Relaxed structures from a DFT study of these cases:
- MoO2Cl2 adsorbed on a full inhibitor layer of butylamine (bound by BuNH2 → C4H11N*; 1.7 per nm²) on amorphous Si3N4 with 4.3 NH2 and 4.3 NH per nm²
- the reaction N-H* + MoO2Cl2 → N-MoO2Cl* + HCl at a full inhibitor layer of butylamine (bound by BuNH2 → C4H11N*; 1.7 per nm²) on amorphous Si3N4 with 4.3 NH2 and 4.3 NH per nm²
- the reaction [C4H11N]* + MoO2Cl2 → [C4H11N]·MoO2Cl2 at a full inhibitor layer of butylamine (bound by BuNH2 → C4H11N*; 1.7 per nm²) on amorphous Si3N4 with 4.3 NH2 and 4.3 NH per nm²
- MoO2Cl2 adsorbed on a full inhibitor layer of butylamine (bound by BuNH2 → C4H11N*; 1.7 per nm²), less one molecule per cell, on amorphous Si3N4 with 4.3 NH2 and 4.3 NH per nm²
- the reaction N-H* + MoO2Cl2 → N-MoO2Cl* + HCl at a full inhibitor layer of butylamine (bound by BuNH2 → C4H11N*; 1.7 per nm²), less one molecule per cell, on amorphous Si3N4 with 4.3 NH2 and 4.3 NH per nm²
- the reaction [C4H11N]* + MoO2Cl2 → [C4H11N]·MoO2Cl2 at a full inhibitor layer of butylamine (bound by BuNH2 → C4H11N*; 1.7 per nm²), less one molecule per cell, on amorphous Si3N4 with 4.3 NH2 and 4.3 NH per nm²

They can include metastable forms and reference structures, such as a clean host or a free molecule. Learned potentials proposed many of the starting structures, and made any amorphous part.

A slab (C4H39N47Si31), relaxed in r2SCAN+rVV10 with the first 39 atoms held:
121
Lattice="10.7284 0 0 0.5929 10.8538 0 0 0 25" pbc="T T F"
H 2.188 4.547 6
H 5.754 2.33 6.18
H 10.494 4.261 6.169
H 3.997 7.335 6.398
H 6.981 8.052 6.418
H 3.483 2.948 6.589
H 6.258 10.457 6.727
H 5.228 4.859 6.786
Si 1.007 4.577 6.898
H 1.956 8.568 7.009
H 10.335 1.802 7.179
N 3.734 6.919 7.282
Si 5.192 1.868 7.478
N 3.711 2.662 7.536
N 8.811 6.255 7.483
H 2.967 10.382 7.474
N 5.474 0.144 7.553
H 8.732 0.884 7.606
H 11.187 8.916 7.608
N 0.959 6.191 7.706
Si 7.428 7.49 7.714
N 8.138 0.096 7.828
Si 4.791 5.75 7.882
Si 2.231 7.385 7.867
N 10.335 8.554 8.019
N 1.193 3.546 8.275
Si 10.277 6.88 8.401
N 3.258 10.443 8.433
Si 10.619 2.415 8.501
N 6.178 6.616 8.522
Si 6.697 0.455 8.707
N 6.376 2.136 8.839
Si 2.889 3.427 8.774
Si 9.291 9.658 8.783
Si 8.696 4.95 8.914
N 7.897 8.588 8.904
N 9.094 3.269 8.985
N 3.942 4.813 9.137
N 2.371 7.853 9.543
Si 2.198 0.78 9.61
N 0.48 1.082 9.573
Si 3.497 9.247 9.626
Si 7.548 2.99 9.773
N 9.804 5.958 9.778
N 7.28 4.707 9.931
N 3.056 2.23 10.01
N 5.024 8.675 10.033
Si 6.712 8.971 10.105
Si 6.469 6.225 10.227
N 7.021 10.668 10.287
N 9.59 10.433 10.396
N 3.27 10.517 10.82
Si 3.947 5.051 10.851
Si 10.526 0.106 10.962
Si 1.943 7.037 11.129
N 8.079 2.142 11.198
N 5.049 6.251 11.229
N 7.057 7.644 11.182
Si 7.733 0.399 11.256
N 2.324 5.298 11.306
Si 10.01 5.678 11.437
Si 4.737 7.907 11.621
Si 3.611 2.382 11.665
N 4.567 3.75 11.746
N 10.542 4.037 11.728
H 5.571 3.669 11.804
N 11.092 6.95 11.836
N 0.851 9.53 11.785
N 3.056 7.952 12.146
Si 9.53 2.658 12.164
N 10.532 1.248 12.287
Si 4.161 10.578 12.282
N 4.53 1.119 12.4
Si 1.425 4.195 12.371
N 8.623 5.825 12.413
N 2.182 2.639 12.604
H 6.15 9.477 12.646
Si 7.896 7.354 12.699
Si 10.553 8.404 12.688
N 5.167 9.228 12.689
N 7.258 0.208 12.908
Si 2.079 9.21 12.947
H 8.381 5.05 13.014
N 8.964 8.566 13.058
Si 1.252 1.319 13.305
H 8.196 10.126 13.261
Si 5.903 1.087 13.433
N 2.843 10.702 13.411
N 8.99 3.06 13.775
H 6.007 6.525 13.916
H 5.437 3.294 13.984
N 1.272 4.786 14.004
N 6.764 7.19 14.012
N 0.949 8.58 14.042
N 6.152 2.596 14.139
H 7.09 3.003 14.092
H 0.926 5.738 14.058
H 9.646 3.699 14.216
H 8.967 2.229 14.36
H 2.139 4.738 14.528
H 5.859 9.883 14.58
H 1.095 7.911 14.78
N 5.304 0.013 14.887
N 0.816 1.668 14.93
H 7.211 7.056 14.909
H 4.319 0.255 15.036
H 0.807 2.639 15.212
H 8.04 0.158 15.329
H 1.218 1.077 15.639
H 8.022 9.412 15.636
C 8.058 10.426 16.05
C 6.061 0.127 16.176
H 6.073 1.185 16.443
H 10.75 10.287 16.459
H 6.092 10.43 16.935
H 10.094 8.741 16.959
C 10.176 9.792 17.245
C 8.796 10.421 17.382
H 8.296 0.595 17.748
H 8.209 9.878 18.132
H 10.738 9.849 18.179

A slab (C4H39N47Si31), relaxed in r2SCAN+rVV10 with the first 39 atoms held:
121
Lattice="10.7284 0 0 0.5929 10.8538 0 0 0 25" pbc="T T F"
H 2.188 4.547 6
H 5.754 2.33 6.18
H 10.494 4.261 6.169
H 3.997 7.335 6.398
H 6.981 8.052 6.418
H 3.483 2.948 6.589
H 6.258 10.457 6.727
H 5.228 4.859 6.786
Si 1.007 4.577 6.898
H 1.956 8.568 7.009
H 10.335 1.802 7.179
N 3.734 6.919 7.282
Si 5.192 1.868 7.478
N 3.711 2.662 7.536
N 8.811 6.255 7.483
H 2.967 10.382 7.474
N 5.474 0.144 7.553
H 8.732 0.884 7.606
H 11.187 8.916 7.608
N 0.959 6.191 7.706
Si 7.428 7.49 7.714
N 8.138 0.096 7.828
Si 4.791 5.75 7.882
Si 2.231 7.385 7.867
N 10.335 8.554 8.019
N 1.193 3.546 8.275
Si 10.277 6.88 8.401
N 3.258 10.443 8.433
Si 10.619 2.415 8.501
N 6.178 6.616 8.522
Si 6.697 0.455 8.707
N 6.376 2.136 8.839
Si 2.889 3.427 8.774
Si 9.291 9.658 8.783
Si 8.696 4.95 8.914
N 7.897 8.588 8.904
N 9.094 3.269 8.985
N 3.942 4.813 9.137
N 2.371 7.853 9.543
Si 2.203 0.781 9.611
N 0.484 1.084 9.577
Si 3.501 9.245 9.624
Si 7.535 2.999 9.78
N 9.816 5.948 9.781
N 7.284 4.712 9.924
N 3.059 2.233 10.015
N 5.026 8.666 10.041
Si 6.716 8.965 10.107
Si 6.471 6.218 10.232
N 7.019 10.666 10.294
N 9.587 10.433 10.394
Si 3.961 5.041 10.84
N 3.283 10.519 10.816
Si 10.521 0.105 10.955
Si 1.946 7.038 11.125
N 8.087 2.143 11.187
N 7.065 7.637 11.18
Si 7.736 0.41 11.253
N 2.337 5.307 11.298
N 5.055 6.24 11.252
Si 10.028 5.67 11.445
N 4.651 3.695 11.609
Si 4.729 7.898 11.625
Si 3.643 2.372 11.661
N 10.574 4.033 11.77
N 11.099 6.956 11.835
N 0.846 9.532 11.776
N 3.052 7.957 12.147
Si 9.528 2.67 12.151
N 10.521 1.246 12.289
Si 4.158 10.575 12.284
N 4.535 1.105 12.433
H 5.303 3.885 12.353
Si 1.481 4.214 12.397
N 8.632 5.819 12.409
N 2.216 2.63 12.618
H 6.151 9.473 12.593
Si 7.902 7.346 12.695
Si 10.547 8.406 12.681
N 5.171 9.222 12.691
N 7.289 0.237 12.919
Si 2.07 9.216 12.939
H 8.44 5.061 13.05
N 8.957 8.574 13.057
Si 1.249 1.333 13.262
H 8.222 10.144 13.262
N 2.829 10.708 13.391
Si 5.907 1.067 13.459
N 8.891 3.049 13.735
H 6.025 6.496 13.929
N 1.571 4.923 13.968
H 1.245 5.878 14.032
N 6.77 7.176 14.007
N 0.94 8.596 14.044
H 6.963 3.083 14.139
H 8.631 2.18 14.194
N 6.106 2.545 14.258
H 9.623 3.455 14.309
H 5.295 3.124 14.425
H 5.717 9.851 14.389
H 1.197 4.363 14.723
N 0.75 1.84 14.844
H 1.086 7.916 14.771
H 7.213 7.087 14.911
N 6.035 10.729 14.853
H 3.598 0.77 15.227
H 0.067 1.231 15.278
H 6.892 10.488 15.349
H 1.51 1.978 15.499
C 4.382 0.293 15.816
H 4.143 9.182 15.788
H 4.812 1.028 16.497
C 4.399 9.942 16.537
H 2.396 10.67 16.628
H 5.156 9.497 17.194
C 3.147 10.291 17.329
H 2.345 8.284 17.383
H 2.774 0.248 18.033
C 2.586 9.091 18.078
H 1.675 9.348 18.62
H 3.308 8.703 18.8

A slab (C4H39N47Si31), relaxed in r2SCAN+rVV10 with the first 39 atoms held:
121
Lattice="10.7284 0 0 0.5929 10.8538 0 0 0 25" pbc="T T F"
H 2.188 4.547 6
H 5.754 2.33 6.18
H 10.494 4.261 6.169
H 3.997 7.335 6.398
H 6.981 8.052 6.418
H 3.483 2.948 6.589
H 6.258 10.457 6.727
H 5.228 4.859 6.786
Si 1.007 4.577 6.898
H 1.956 8.568 7.009
H 10.335 1.802 7.179
N 3.734 6.919 7.282
Si 5.192 1.868 7.478
N 3.711 2.662 7.536
N 8.811 6.255 7.483
H 2.967 10.382 7.474
N 5.474 0.144 7.553
H 8.732 0.884 7.606
H 11.187 8.916 7.608
N 0.959 6.191 7.706
Si 7.428 7.49 7.714
N 8.138 0.096 7.828
Si 4.791 5.75 7.882
Si 2.231 7.385 7.867
N 10.335 8.554 8.019
N 1.193 3.546 8.275
Si 10.277 6.88 8.401
N 3.258 10.443 8.433
Si 10.619 2.415 8.501
N 6.178 6.616 8.522
Si 6.697 0.455 8.707
N 6.376 2.136 8.839
Si 2.889 3.427 8.774
Si 9.291 9.658 8.783
Si 8.696 4.95 8.914
N 7.897 8.588 8.904
N 9.094 3.269 8.985
N 3.942 4.813 9.137
N 2.371 7.853 9.543
Si 2.202 0.781 9.612
N 0.484 1.084 9.577
Si 3.502 9.246 9.624
Si 7.538 2.996 9.783
N 9.811 5.955 9.777
N 7.286 4.712 9.928
N 3.057 2.233 10.015
N 5.026 8.665 10.039
Si 6.716 8.967 10.107
Si 6.471 6.218 10.231
N 7.02 10.667 10.293
N 9.589 10.436 10.396
Si 3.965 5.038 10.842
N 3.285 10.517 10.815
Si 10.526 0.107 10.963
Si 1.948 7.032 11.128
N 8.092 2.141 11.196
N 7.062 7.638 11.181
Si 7.735 0.405 11.257
N 2.343 5.298 11.312
N 5.056 6.238 11.253
Si 10.019 5.671 11.434
N 4.652 3.695 11.612
Si 4.735 7.899 11.625
Si 3.642 2.374 11.661
N 10.559 4.031 11.731
N 11.099 6.944 11.839
N 0.844 9.523 11.774
N 3.056 7.949 12.149
Si 9.54 2.656 12.158
N 10.546 1.247 12.298
H 5.367 3.851 12.305
Si 4.158 10.574 12.286
N 4.531 1.109 12.434
Si 1.444 4.194 12.371
N 8.634 5.819 12.409
N 2.217 2.646 12.617
H 6.153 9.473 12.616
Si 7.899 7.343 12.696
Si 10.547 8.4 12.682
N 5.171 9.222 12.692
N 7.278 0.225 12.918
Si 2.07 9.209 12.936
H 8.398 5.042 13.011
N 8.958 8.563 13.06
Si 1.281 1.329 13.304
H 8.215 10.138 13.267
N 2.83 10.694 13.387
Si 5.904 1.067 13.46
N 8.963 3.078 13.756
H 6.033 6.459 13.903
N 1.274 4.79 14.004
H 0.922 5.74 14.047
N 6.762 7.154 14.003
N 0.942 8.585 14.041
H 7.046 3.045 14.104
N 6.16 2.553 14.221
H 9.643 3.664 14.232
H 8.827 2.247 14.322
H 5.381 3.161 14.42
H 5.608 9.908 14.418
H 2.128 4.744 14.547
H 1.095 7.898 14.76
N 0.996 1.741 14.945
H 7.209 7.04 14.903
N 6.006 10.76 14.866
H 0.763 2.708 15.133
H 6.874 10.45 15.305
H 3.581 0.773 15.411
H 4.339 8.637 15.357
H 0.433 1.11 15.498
C 4.473 0.398 15.918
H 2.907 9.467 15.921
C 3.852 9.031 16.257
H 4.966 1.229 16.424
H 2.965 7.116 16.759
C 4.703 10.134 16.883
C 3.594 7.881 17.219
H 5.623 9.706 17.305
H 4.529 7.401 17.521
H 4.161 10.578 17.724
H 3.09 8.224 18.126

A slab (C4Cl2H39MoN47O2Si31), relaxed in r2SCAN+rVV10 with the first 39 atoms held:
126
Lattice="10.7284 0 0 0.5929 10.8538 0 0 0 25" pbc="T T F"
H 2.188 4.547 6
H 5.754 2.33 6.18
H 10.494 4.261 6.169
H 3.997 7.335 6.398
H 6.981 8.052 6.418
H 3.483 2.948 6.589
H 6.258 10.457 6.727
H 5.228 4.859 6.786
Si 1.007 4.577 6.898
H 1.956 8.568 7.009
H 10.335 1.802 7.179
N 3.734 6.919 7.282
Si 5.192 1.868 7.478
N 3.711 2.662 7.536
N 8.811 6.255 7.483
H 2.967 10.382 7.474
N 5.474 0.144 7.553
H 8.732 0.884 7.606
H 11.187 8.916 7.608
N 0.959 6.191 7.706
Si 7.428 7.49 7.714
N 8.138 0.096 7.828
Si 4.791 5.75 7.882
Si 2.231 7.385 7.867
N 10.335 8.554 8.019
N 1.193 3.546 8.275
Si 10.277 6.88 8.401
N 3.258 10.443 8.433
Si 10.619 2.415 8.501
N 6.178 6.616 8.522
Si 6.697 0.455 8.707
N 6.376 2.136 8.839
Si 2.889 3.427 8.774
Si 9.291 9.658 8.783
Si 8.696 4.95 8.914
N 7.897 8.588 8.904
N 9.094 3.269 8.985
N 3.942 4.813 9.137
N 2.371 7.853 9.543
Si 2.203 0.778 9.622
N 0.48 1.066 9.569
Si 3.516 9.248 9.626
Si 7.539 2.994 9.778
N 9.805 5.96 9.765
N 7.279 4.707 9.911
N 3.047 2.241 10.033
N 5.037 8.653 10.044
Si 6.726 8.966 10.12
Si 6.483 6.217 10.225
N 7.008 10.671 10.295
N 9.571 10.408 10.415
Si 3.986 5.034 10.849
N 3.306 10.519 10.826
Si 10.512 0.091 10.95
Si 1.965 7.025 11.116
N 8.1 2.136 11.174
N 7.123 7.626 11.174
Si 7.712 0.409 11.269
N 2.366 5.297 11.33
N 5.072 6.247 11.254
Si 10.024 5.64 11.4
N 4.65 3.693 11.644
N 10.595 4.005 11.629
Si 4.716 7.903 11.629
Si 3.641 2.368 11.686
N 11.101 6.923 11.798
N 0.861 9.513 11.772
Si 9.534 2.679 12.13
N 3.051 7.953 12.145
N 10.514 1.24 12.263
H 5.393 3.846 12.309
Si 1.436 4.17 12.334
Si 4.169 10.577 12.314
N 8.623 5.755 12.355
N 4.534 1.115 12.472
N 2.204 2.626 12.646
Si 7.87 7.241 12.694
Si 10.638 8.345 12.668
N 5.166 9.208 12.696
H 6.153 9.457 12.693
N 7.191 0.223 12.903
Si 2.089 9.223 12.958
H 8.583 5.037 13.081
N 9.026 8.422 13.107
Si 1.209 1.323 13.276
N 2.815 10.723 13.402
H 7.882 0.016 13.643
Si 5.848 1.032 13.568
N 9.026 3.174 13.684
H 8.11 2.811 13.93
N 1.15 4.737 13.964
H 0.858 5.707 14.037
H 5.98 6.615 14.005
N 0.966 8.555 14.024
H 8.9 8.944 13.98
N 6.823 7.169 14.053
N 6.074 2.522 14.368
H 5.276 3.128 14.497
H 1.921 4.602 14.609
H 5.892 9.776 14.584
N 0.534 1.75 14.842
H 7.313 6.955 14.916
H 1.011 8.049 14.891
N 6.082 10.712 14.963
H 10.525 1.074 15.096
H 6.647 2.531 15.207
H 3.638 0.78 15.365
Mo 9.95 3.789 15.369
O 9.561 5.451 15.375
H 7.014 10.622 15.453
H 1.205 1.764 15.606
H 4.172 9.097 15.638
Cl 9.079 10.582 15.668
C 4.384 0.202 15.915
O 8.83 3.07 16.403
H 2.312 10.475 16.409
C 4.338 9.794 16.47
H 4.799 0.834 16.701
Cl 1.067 3.891 16.91
H 2.308 8.013 16.995
H 5.032 9.301 17.16
C 3.002 10.062 17.151
C 2.397 8.8 17.749
H 3.123 10.823 17.929
H 1.4 8.989 18.148
H 3.017 8.405 18.557

A slab (C4ClH38MoN47O2Si31), relaxed in r2SCAN+rVV10 with the first 39 atoms held:
124
Lattice="10.7284 0 0 0.5929 10.8538 0 0 0 25" pbc="T T F"
H 2.188 4.547 6
H 5.754 2.33 6.18
H 10.494 4.261 6.169
H 3.997 7.335 6.398
H 6.981 8.052 6.418
H 3.483 2.948 6.589
H 6.258 10.457 6.727
H 5.228 4.859 6.786
Si 1.007 4.577 6.898
H 1.956 8.568 7.009
H 10.335 1.802 7.179
N 3.734 6.919 7.282
Si 5.192 1.868 7.478
N 3.711 2.662 7.536
N 8.811 6.255 7.483
H 2.967 10.382 7.474
N 5.474 0.144 7.553
H 8.732 0.884 7.606
H 11.187 8.916 7.608
N 0.959 6.191 7.706
Si 7.428 7.49 7.714
N 8.138 0.096 7.828
Si 4.791 5.75 7.882
Si 2.231 7.385 7.867
N 10.335 8.554 8.019
N 1.193 3.546 8.275
Si 10.277 6.88 8.401
N 3.258 10.443 8.433
Si 10.619 2.415 8.501
N 6.178 6.616 8.522
Si 6.697 0.455 8.707
N 6.376 2.136 8.839
Si 2.889 3.427 8.774
Si 9.291 9.658 8.783
Si 8.696 4.95 8.914
N 7.897 8.588 8.904
N 9.094 3.269 8.985
N 3.942 4.813 9.137
N 2.371 7.853 9.543
Si 2.213 0.783 9.616
N 0.492 1.077 9.562
Si 3.508 9.247 9.626
Si 7.537 2.997 9.777
N 9.8 5.97 9.772
N 7.281 4.71 9.919
N 3.059 2.242 10.035
N 5.03 8.661 10.031
Si 6.718 8.968 10.108
Si 6.473 6.218 10.229
N 7.018 10.669 10.296
N 9.584 10.438 10.388
Si 3.979 5.024 10.849
N 3.308 10.526 10.821
Si 10.525 0.096 10.932
Si 1.965 7.032 11.132
N 8.083 2.147 11.192
N 5.059 6.233 11.246
N 7.05 7.639 11.188
Si 7.733 0.41 11.262
N 2.366 5.291 11.348
Si 10.026 5.675 11.415
N 10.584 4.02 11.623
Si 4.752 7.894 11.618
Si 3.666 2.36 11.688
N 4.658 3.691 11.651
N 0.388 6.936 11.832
N 0.862 9.524 11.751
Si 9.546 2.685 12.111
N 3.069 7.954 12.146
N 10.533 1.253 12.245
H 5.464 3.831 12.239
Si 1.427 4.166 12.327
Si 4.174 10.57 12.302
N 8.638 5.81 12.385
N 4.557 1.1 12.487
N 2.221 2.632 12.64
H 6.16 9.468 12.608
Si 7.916 7.339 12.694
Si 10.559 8.402 12.66
N 5.18 9.214 12.688
N 7.297 0.197 12.924
Si 2.075 9.211 12.932
N 8.97 8.578 13.009
H 8.528 5.074 13.079
Si 1.236 1.316 13.234
H 8.266 10.093 13.236
N 2.819 10.713 13.385
Si 5.918 0.97 13.535
N 9.054 3.14 13.691
H 8.229 2.609 13.943
H 6.047 6.543 13.942
N 1.08 4.705 13.974
H 0.742 5.664 14.004
N 6.819 7.192 14.041
N 0.939 8.596 14.023
N 6.081 2.442 14.364
H 5.298 3.077 14.406
H 5.965 9.657 14.496
H 1.865 4.646 14.616
N 0.621 1.736 14.838
H 1.042 7.953 14.791
H 7.333 6.937 14.88
N 6.14 10.584 14.922
H 10.717 0.997 15.146
H 6.706 2.583 15.146
H 3.637 0.536 15.234
Mo 9.972 3.692 15.385
H 1.347 1.807 15.547
O 9.495 5.32 15.541
H 6.998 10.474 15.463
H 4.257 8.896 15.602
C 4.395 0.034 15.836
O 8.921 2.785 16.365
C 4.407 9.613 16.419
H 2.373 10.262 16.369
H 4.744 0.727 16.603
Cl 1.104 3.847 16.928
H 2.369 7.814 16.958
H 5.12 9.154 17.114
C 3.072 9.861 17.111
C 2.495 8.589 17.718
H 3.19 10.626 17.886
H 1.52 8.773 18.17
H 3.152 8.185 18.492

A slab (C4H39N47Si31), relaxed in r2SCAN+rVV10 with the first 39 atoms held:
121
Lattice="10.7284 0 0 0.5929 10.8538 0 0 0 25" pbc="T T F"
H 2.188 4.547 6
H 5.754 2.33 6.18
H 10.494 4.261 6.169
H 3.997 7.335 6.398
H 6.981 8.052 6.418
H 3.483 2.948 6.589
H 6.258 10.457 6.727
H 5.228 4.859 6.786
Si 1.007 4.577 6.898
H 1.956 8.568 7.009
H 10.335 1.802 7.179
N 3.734 6.919 7.282
Si 5.192 1.868 7.478
N 3.711 2.662 7.536
N 8.811 6.255 7.483
H 2.967 10.382 7.474
N 5.474 0.144 7.553
H 8.732 0.884 7.606
H 11.187 8.916 7.608
N 0.959 6.191 7.706
Si 7.428 7.49 7.714
N 8.138 0.096 7.828
Si 4.791 5.75 7.882
Si 2.231 7.385 7.867
N 10.335 8.554 8.019
N 1.193 3.546 8.275
Si 10.277 6.88 8.401
N 3.258 10.443 8.433
Si 10.619 2.415 8.501
N 6.178 6.616 8.522
Si 6.697 0.455 8.707
N 6.376 2.136 8.839
Si 2.889 3.427 8.774
Si 9.291 9.658 8.783
Si 8.696 4.95 8.914
N 7.897 8.588 8.904
N 9.094 3.269 8.985
N 3.942 4.813 9.137
N 2.371 7.853 9.543
Si 2.194 0.775 9.618
N 0.473 1.073 9.576
Si 3.505 9.248 9.626
Si 7.541 2.99 9.785
N 9.815 5.949 9.782
N 7.293 4.713 9.937
N 3.041 2.233 10.011
N 5.031 8.675 10.053
Si 6.719 8.976 10.105
Si 6.458 6.209 10.216
N 7.015 10.666 10.286
N 9.566 10.409 10.423
Si 3.966 5.038 10.837
N 3.278 10.508 10.825
Si 10.5 0.105 10.954
Si 1.975 7.029 11.117
N 8.121 2.132 11.17
N 5.043 6.251 11.218
N 7.073 7.627 11.17
Si 7.694 0.399 11.319
N 2.344 5.303 11.3
Si 10.051 5.646 11.433
Si 3.64 2.373 11.649
N 4.652 3.695 11.598
Si 4.741 7.899 11.63
N 10.593 4.017 11.747
N 0.39 6.938 11.817
N 0.861 9.535 11.785
Si 9.539 2.654 12.137
N 3.063 7.959 12.149
N 10.54 1.237 12.29
Si 4.18 10.572 12.287
N 4.527 1.109 12.39
H 5.265 3.889 12.376
Si 1.489 4.207 12.399
N 8.704 5.814 12.466
N 2.224 2.632 12.626
Si 10.629 8.369 12.648
Si 7.85 7.257 12.667
N 5.192 9.206 12.734
H 6.166 9.521 12.678
N 7.228 0.216 12.935
Si 2.1 9.228 12.945
H 8.433 4.995 13.001
N 8.997 8.475 13.019
H 8.637 9.43 13.184
Si 1.262 1.33 13.268
Si 5.93 1.128 13.396
N 2.855 10.709 13.412
N 8.9 3.065 13.707
N 6.721 6.949 13.931
H 6.917 3.225 14.02
N 1.547 4.909 13.973
N 0.958 8.576 14.037
H 8.534 2.221 14.141
N 6.088 2.654 14.144
H 1.186 5.849 14.058
H 5.964 7.591 14.114
H 9.642 3.402 14.313
H 5.267 3.195 14.375
H 5.501 10.129 14.642
H 1.203 4.323 14.722
H 1.139 7.887 14.75
H 7.12 6.627 14.802
N 5.238 0.204 14.936
N 0.745 1.817 14.852
H 7.695 9.28 15.034
H 4.403 0.702 15.235
H 10.755 1.215 15.24
H 1.495 1.877 15.53
H 9.493 7.763 15.832
H 6.985 0.855 15.897
C 6.231 0.082 16.054
C 7.447 9.556 16.06
H 6.713 8.823 16.419
H 9.451 10.172 16.481
C 9.299 8.062 16.865
C 8.717 9.47 16.893
H 5.727 0.298 16.999
H 8.605 7.342 17.306
H 10.239 8.004 17.418
H 8.521 9.783 17.925

A slab (C4Cl2H39MoN47O2Si31), relaxed in r2SCAN+rVV10 with the first 39 atoms held:
126
Lattice="10.7284 0 0 0.5929 10.8538 0 0 0 25" pbc="T T F"
H 2.188 4.547 6
H 5.754 2.33 6.18
H 10.494 4.261 6.169
H 3.997 7.335 6.398
H 6.981 8.052 6.418
H 3.483 2.948 6.589
H 6.258 10.457 6.727
H 5.228 4.859 6.786
Si 1.007 4.577 6.898
H 1.956 8.568 7.009
H 10.335 1.802 7.179
N 3.734 6.919 7.282
Si 5.192 1.868 7.478
N 3.711 2.662 7.536
N 8.811 6.255 7.483
H 2.967 10.382 7.474
N 5.474 0.144 7.553
H 8.732 0.884 7.606
H 11.187 8.916 7.608
N 0.959 6.191 7.706
Si 7.428 7.49 7.714
N 8.138 0.096 7.828
Si 4.791 5.75 7.882
Si 2.231 7.385 7.867
N 10.335 8.554 8.019
N 1.193 3.546 8.275
Si 10.277 6.88 8.401
N 3.258 10.443 8.433
Si 10.619 2.415 8.501
N 6.178 6.616 8.522
Si 6.697 0.455 8.707
N 6.376 2.136 8.839
Si 2.889 3.427 8.774
Si 9.291 9.658 8.783
Si 8.696 4.95 8.914
N 7.897 8.588 8.904
N 9.094 3.269 8.985
N 3.942 4.813 9.137
N 2.371 7.853 9.543
Si 2.201 0.776 9.619
N 0.482 1.079 9.581
Si 3.505 9.25 9.631
Si 7.536 2.996 9.779
N 9.814 5.948 9.785
N 7.288 4.712 9.932
N 3.042 2.242 10.011
N 5.03 8.676 10.049
Si 6.714 8.968 10.104
Si 6.453 6.211 10.22
N 7.029 10.659 10.285
N 9.593 10.407 10.412
Si 3.941 5.063 10.832
N 3.291 10.518 10.827
Si 10.525 0.105 10.966
Si 1.959 7.055 11.126
N 8.083 2.135 11.186
N 5.033 6.264 11.214
N 7.076 7.629 11.167
Si 7.733 0.37 11.286
N 2.321 5.325 11.297
Si 10.033 5.66 11.446
N 4.626 3.725 11.629
Si 4.742 7.914 11.643
Si 3.582 2.415 11.651
N 10.57 4.032 11.78
N 11.096 6.959 11.821
N 0.868 9.535 11.798
Si 9.525 2.664 12.166
N 3.063 7.977 12.156
N 10.522 1.244 12.295
Si 4.185 10.581 12.306
N 4.518 1.149 12.356
Si 1.471 4.239 12.425
H 5.074 4.018 12.488
N 8.673 5.815 12.461
N 2.191 2.651 12.632
Si 7.824 7.258 12.682
Si 10.621 8.38 12.678
N 5.209 9.237 12.72
H 6.18 9.551 12.703
N 7.235 0.239 12.917
H 8.42 5.002 13.015
Si 2.104 9.24 12.978
Si 6.029 1.322 13.067
N 8.981 8.469 13.05
Si 1.242 1.344 13.299
H 8.641 9.389 13.342
N 2.856 10.735 13.409
N 8.853 3.039 13.736
N 6.668 6.938 13.907
N 1.58 4.95 13.975
N 0.945 8.605 14.049
H 1.388 5.933 14.097
H 8.547 2.16 14.15
H 5.921 7.57 14.155
N 5.956 2.485 14.276
H 9.59 3.386 14.345
H 5.085 2.956 14.483
H 6.781 3.017 14.529
H 7 6.46 14.734
H 1.327 4.403 14.784
N 0.723 1.835 14.864
H 1.073 8.045 14.876
H 5.848 9.921 15.03
H 10.736 1.242 15.269
H 5.251 0.651 15.489
H 1.485 1.886 15.535
H 7.543 8.493 15.595
H 7.383 0.105 15.827
H 9.54 7.008 15.824
N 5.919 10.549 15.834
Cl 3.998 8.303 15.899
H 9.77 9.444 16.206
O 3.234 1.135 16.475
C 7.266 10.414 16.461
C 7.707 8.971 16.566
C 9.664 7.398 16.84
C 9.186 8.843 16.912
Mo 3.989 10.386 17.02
H 10.719 7.314 17.111
H 7.09 8.435 17.297
H 6.633 0.049 17.437
H 9.096 6.757 17.519
Cl 1.823 9.971 17.686
H 9.379 9.254 17.91
O 4.887 10.399 18.438
